Relaxed structures: P2/c ScNbO4(010) on C2/c Ta2O5(110)

3 cells of ScNbO4(010) on 2 of Ta2O5(110), with [101] along [1-10]; the film is strained by +1.8% and −2.0% in the plane and +0.2% along its normal. The learned potential PET-MAD placed the film on the substrate, for up to three pairs of terminations. DFT then relaxed up to 6 Å on each side of the interface, with the rest of the substrate held and the rest of the film rigid, and the same atoms of each slab alone.

The interface (24 Nb, 176 O, 24 Sc and 32 Ta atoms), relaxed in r2SCAN+rVV10:
256
Lattice="-1.585 6.6548 0 -11.0218 0 0 0 0 53.76" pbc="T T F"
O -9.957 6.513 6.896
O -4.446 6.513 6.896
O -8.931 3.45 7.029
O -3.42 3.45 7.029
Ta -8.878 1.623 7.543
Ta -3.367 1.623 7.543
O -10.588 1.407 8.05
O -5.077 1.407 8.05
O -11.392 3.926 7.95
O -5.881 3.926 7.95
Ta -9.732 5.003 8.139
Ta -4.222 5.003 8.139
O -7.684 1.763 8.907
O -2.173 1.763 8.907
O -8.17 5.627 8.987
O -2.66 5.627 8.987
Ta -11.549 2.69 9.372
Ta -6.038 2.69 9.372
O -10.886 5.959 9.463
O -5.375 5.959 9.463
O -9.727 3.523 9.799
O -4.217 3.523 9.799
O -7.01 3.858 10.533
O -1.5 3.858 10.533
Ta -12.444 6.007 10.507
Ta -6.933 6.007 10.507
O -11.137 1.186 10.61
O -5.626 1.186 10.61
O -8.46 1.565 11.53
O -2.949 1.565 11.53
Ta -8.825 3.437 11.576
Ta -3.314 3.437 11.576
O -8.717 5.546 11.629
O -3.206 5.546 11.629
O -11.486 5.787 12.309
O -5.976 5.787 12.309
O -10.363 3.413 12.569
O -4.852 3.413 12.569
Ta -8.113 0.199 12.794
Ta -2.603 0.199 12.794
O -7.607 3.611 13.078
O -2.096 3.611 13.078
O -6.585 0.906 13.547
O -1.074 0.906 13.547
Ta -11.589 4.319 13.83
Ta -6.078 4.319 13.83
O -9.34 1.105 14.056
O -3.829 1.105 14.056
O -9.801 5.385 14.316
O -4.29 5.385 14.316
O -7.046 5.638 14.964
O -1.535 5.638 14.964
Ta -10.869 1.094 15.088
Ta -5.358 1.094 15.088
O -11.229 2.971 15.137
O -5.718 2.971 15.137
O -8.474 3.305 15.994
O -2.963 3.305 15.994
Ta -8.834 5.182 16.043
Ta -3.323 5.182 16.043
O -7.146 0.638 16.168
O -1.635 0.638 16.168
O -9.902 0.891 16.816
O -4.391 0.891 16.816
O -10.363 5.171 17.076
O -4.852 5.171 17.076
Ta -8.113 1.957 17.301
Ta -2.603 1.957 17.301
O -7.607 5.37 17.585
O -2.096 5.37 17.585
O -6.585 2.665 18.054
O -1.074 2.665 18.054
Ta -11.589 6.077 18.337
Ta -6.078 6.077 18.337
O -9.34 2.863 18.563
O -3.829 2.863 18.563
O -8.216 0.489 18.823
O -2.705 0.489 18.823
O -10.956 0.74 19.497
O -5.483 0.735 19.475
Ta -5.365 2.842 19.571
Ta -10.887 2.87 19.561
O -11.226 4.737 19.64
O -5.737 4.72 19.625
Ta -1.696 0.236 20.544
O -8.512 5.099 20.52
O -2.988 5.062 20.495
Ta -7.261 0.313 20.627
O -1.62 2.413 20.627
O -7.178 2.421 20.658
O -4.444 2.647 21.281
O -9.939 2.771 21.355
O -3.269 0.173 21.542
O -8.823 0.358 21.663
Ta -2.701 3.56 21.794
Ta -8.08 3.727 21.805
O -5.98 0.499 22.112
O -0.522 0.615 22.164
O -1.126 4.563 22.407
O -6.508 4.437 22.478
Ta -4.335 1.01 22.923
Ta -10.052 1.451 22.886
O -2.782 2.188 23.1
O -3.81 4.583 23.081
O -9.157 4.851 23.074
O -8.225 2.365 23.302
Ta -10.877 4.876 23.684
Ta -5.368 4.3 24.009
O -5.406 2.317 24.06
O -10.731 2.951 24.081
O -9.414 0.178 24.232
O -5.606 6.296 24.256
Sc -7.313 1.739 25.081
O -7.037 3.851 25.326
O -8.452 6.4 25.432
O -0.479 1.067 25.539
O -11.651 4.92 25.52
O -3.056 1.716 25.567
O -4.317 4.398 25.708
Sc -11.328 2.983 26.256
Sc -4.412 6.511 26.252
Nb -10.262 0.052 26.403
Nb -7.919 5.055 26.537
O -8.807 1.336 26.613
Nb -3.829 2.838 26.757
O -9.53 3.962 26.852
O -5.439 1.928 27.128
O -6.169 5.861 27.055
O -2.654 6.028 27.136
O -1.949 3.357 27.349
O -10.854 1.845 28.045
O -3.204 1.153 28.145
O -7.434 3.61 28.205
O -11.525 5.761 28.213
O -8.323 6.22 28.251
O -4.059 4.067 28.439
Nb -9.09 2.7 28.552
Nb -5.031 0.465 28.66
Nb -2.31 4.933 28.75
Sc -1.527 1.649 29.355
Sc -5.801 3.815 29.462
Sc -9.937 5.995 29.489
O -8.437 1.396 29.725
O -9.825 3.917 29.761
O -5.674 1.766 29.861
O -1.569 3.631 29.922
O -5.878 5.871 29.86
O -3.003 6.255 29.875
O -2.938 1.421 31.114
O -11.162 1.756 31.112
O -7.14 3.639 31.114
O -4.342 3.974 31.112
O -11.342 5.857 31.114
O -8.544 6.193 31.112
Sc -7.049 1.588 31.506
Sc -11.251 3.806 31.506
Sc -4.432 6.024 31.506
Nb -10.46 0.479 32.295
Nb -3.641 2.698 32.295
Nb -7.843 4.916 32.295
O -8.729 1.358 32.707
O -5.371 1.819 32.707
O -1.91 3.577 32.707
O -9.574 4.038 32.707
O -6.112 5.795 32.707
O -2.754 6.256 32.707
O -3.218 1.356 33.919
O -10.883 1.819 33.919
O -7.42 3.574 33.919
O -4.063 4.037 33.919
O -11.622 5.793 33.919
O -8.265 6.255 33.919
Nb -4.949 0.478 34.331
Nb -9.151 2.696 34.331
Nb -2.332 4.915 34.331
Sc -1.54 1.588 35.121
Sc -5.742 3.806 35.121
Sc -9.944 6.024 35.121
O -8.448 1.42 35.512
O -5.65 1.756 35.513
O -1.629 3.639 35.512
O -9.852 3.974 35.513
O -5.831 5.857 35.512
O -3.032 6.193 35.513
O -2.938 1.421 36.799
O -11.162 1.756 36.798
O -7.14 3.639 36.799
O -4.342 3.974 36.798
O -11.342 5.857 36.799
O -8.544 6.193 36.798
Sc -7.049 1.588 37.191
Sc -11.251 3.806 37.191
Sc -4.432 6.024 37.191
Nb -10.46 0.479 37.98
Nb -3.641 2.698 37.98
Nb -7.843 4.916 37.98
O -8.729 1.358 38.392
O -5.371 1.819 38.393
O -1.91 3.577 38.392
O -9.574 4.038 38.393
O -6.112 5.795 38.392
O -2.754 6.256 38.393
O -3.218 1.356 39.604
O -10.883 1.819 39.604
O -7.42 3.574 39.604
O -4.063 4.037 39.604
O -11.622 5.793 39.604
O -8.265 6.255 39.604
Nb -4.949 0.478 40.016
Nb -9.151 2.696 40.016
Nb -2.332 4.915 40.016
Sc -1.54 1.588 40.806
Sc -5.742 3.806 40.806
Sc -9.944 6.024 40.806
O -8.448 1.42 41.198
O -5.65 1.756 41.199
O -1.629 3.639 41.198
O -9.852 3.974 41.199
O -5.831 5.857 41.198
O -3.032 6.193 41.199
O -2.951 1.406 42.445
O -11.15 1.77 42.443
O -7.153 3.624 42.445
O -4.331 3.988 42.443
O -11.356 5.843 42.445
O -8.533 6.206 42.443
Sc -7.048 1.587 42.894
Sc -11.25 3.805 42.894
Sc -4.43 6.023 42.894
Nb -10.458 0.481 43.602
Nb -3.639 2.699 43.602
Nb -7.841 4.917 43.602
O -8.73 1.289 44.088
O -5.371 1.894 44.089
O -1.911 3.508 44.088
O -9.574 4.112 44.089
O -6.113 5.726 44.088
O -2.754 6.33 44.089
O -3.235 1.28 45.222
O -10.868 1.906 45.217
O -7.437 3.498 45.222
O -4.049 4.125 45.217
O -11.639 5.717 45.222
O -8.251 6.343 45.217
Nb -4.95 0.483 45.793
Nb -9.152 2.702 45.793
Nb -2.333 4.92 45.793
Sc -1.539 1.591 46.161
Sc -5.742 3.809 46.161
Sc -9.944 6.028 46.161
O -8.666 1.273 46.865
O -5.437 1.911 46.866
O -1.847 3.491 46.865
O -9.64 4.129 46.866
O -6.049 5.709 46.865
O -2.82 6.348 46.866

The strained slab of P2/c ScNbO4(010) alone (24 Nb, 96 O and 24 Sc atoms), relaxed in r2SCAN+rVV10:
144
Lattice="-1.585 6.6548 0 -11.0218 0 0 0 0 34.56" pbc="T T F"
O -3.141 1.295 6.57
O -10.947 1.919 6.569
O -7.343 3.514 6.57
O -4.127 4.138 6.569
O -11.545 5.732 6.57
O -8.329 6.356 6.569
Sc -7.043 1.607 7.258
Sc -11.246 3.825 7.258
Sc -4.426 6.043 7.258
Nb -10.453 0.498 7.642
Nb -3.634 2.717 7.642
Nb -7.836 4.935 7.642
O -8.735 1.303 8.209
O -5.353 1.914 8.21
O -1.915 3.522 8.209
O -9.555 4.132 8.21
O -6.117 5.74 8.209
O -2.736 6.35 8.21
O -10.878 1.906 9.349
O -4.059 4.124 9.349
O -8.261 6.343 9.349
O -3.209 1.311 9.351
O -7.412 3.53 9.351
O -11.614 5.748 9.351
Nb -4.942 0.498 9.823
Nb -9.144 2.716 9.823
Nb -2.325 4.935 9.823
Sc -1.532 1.607 10.543
Sc -5.735 3.825 10.543
Sc -9.937 6.044 10.543
O -8.452 1.427 10.984
O -5.634 1.788 10.985
O -1.633 3.645 10.984
O -9.836 4.006 10.985
O -5.835 5.863 10.984
O -3.017 6.224 10.985
O -2.931 1.439 12.239
O -11.155 1.775 12.237
O -7.133 3.657 12.239
O -4.336 3.993 12.237
O -11.335 5.876 12.239
O -8.538 6.211 12.237
Sc -7.042 1.606 12.63
Sc -11.244 3.825 12.63
Sc -4.425 6.043 12.63
Nb -10.454 0.498 13.42
Nb -3.634 2.716 13.42
Nb -7.837 4.935 13.42
O -8.723 1.377 13.831
O -5.365 1.838 13.832
O -1.903 3.595 13.831
O -9.567 4.056 13.832
O -6.105 5.814 13.831
O -2.747 6.275 13.832
O -3.211 1.375 15.044
O -10.876 1.837 15.043
O -7.414 3.593 15.044
O -4.057 4.056 15.043
O -11.616 5.811 15.044
O -8.259 6.274 15.043
Nb -4.942 0.497 15.455
Nb -9.144 2.715 15.455
Nb -2.325 4.933 15.455
Sc -1.533 1.606 16.246
Sc -5.735 3.825 16.246
Sc -9.937 6.043 16.246
O -8.442 1.439 16.637
O -5.643 1.775 16.638
O -1.622 3.657 16.637
O -9.845 3.993 16.638
O -5.824 5.876 16.637
O -3.026 6.211 16.638
O -2.931 1.439 17.924
O -11.155 1.775 17.923
O -7.133 3.657 17.924
O -4.336 3.993 17.923
O -11.335 5.876 17.924
O -8.538 6.211 17.923
Sc -7.042 1.606 18.316
Sc -11.244 3.825 18.316
Sc -4.425 6.043 18.316
Nb -10.454 0.498 19.105
Nb -3.634 2.716 19.105
Nb -7.837 4.935 19.105
O -8.723 1.377 19.517
O -5.365 1.838 19.517
O -1.903 3.595 19.517
O -9.567 4.056 19.517
O -6.105 5.814 19.517
O -2.747 6.275 19.517
O -3.211 1.375 20.729
O -10.876 1.837 20.729
O -7.414 3.593 20.729
O -4.057 4.056 20.729
O -11.616 5.811 20.729
O -8.259 6.274 20.729
Nb -4.942 0.497 21.141
Nb -9.144 2.715 21.141
Nb -2.325 4.933 21.141
Sc -1.533 1.606 21.931
Sc -5.735 3.825 21.931
Sc -9.937 6.043 21.931
O -8.442 1.439 22.323
O -5.643 1.775 22.323
O -1.622 3.657 22.323
O -9.845 3.993 22.323
O -5.824 5.876 22.323
O -3.026 6.211 22.323
O -2.944 1.425 23.57
O -11.144 1.788 23.567
O -7.147 3.643 23.57
O -4.324 4.007 23.567
O -11.349 5.861 23.57
O -8.526 6.225 23.567
Sc -7.041 1.605 24.018
Sc -11.243 3.824 24.018
Sc -4.423 6.042 24.018
Nb -10.451 0.499 24.727
Nb -3.632 2.718 24.727
Nb -7.834 4.936 24.727
O -8.724 1.308 25.212
O -5.365 1.912 25.214
O -1.904 3.526 25.212
O -9.567 4.131 25.214
O -6.107 5.745 25.212
O -2.747 6.349 25.214
O -3.228 1.299 26.347
O -10.862 1.925 26.342
O -7.43 3.517 26.347
O -4.042 4.143 26.342
O -11.632 5.735 26.347
O -8.245 6.362 26.342
Nb -4.944 0.502 26.918
Nb -9.146 2.72 26.918
Nb -2.326 4.939 26.918
Sc -1.533 1.61 27.286
Sc -5.735 3.828 27.286
Sc -9.937 6.046 27.286
O -8.66 1.291 27.989
O -5.431 1.93 27.991
O -1.84 3.51 27.989
O -9.633 4.148 27.991
O -6.042 5.728 27.989
O -2.813 6.366 27.991
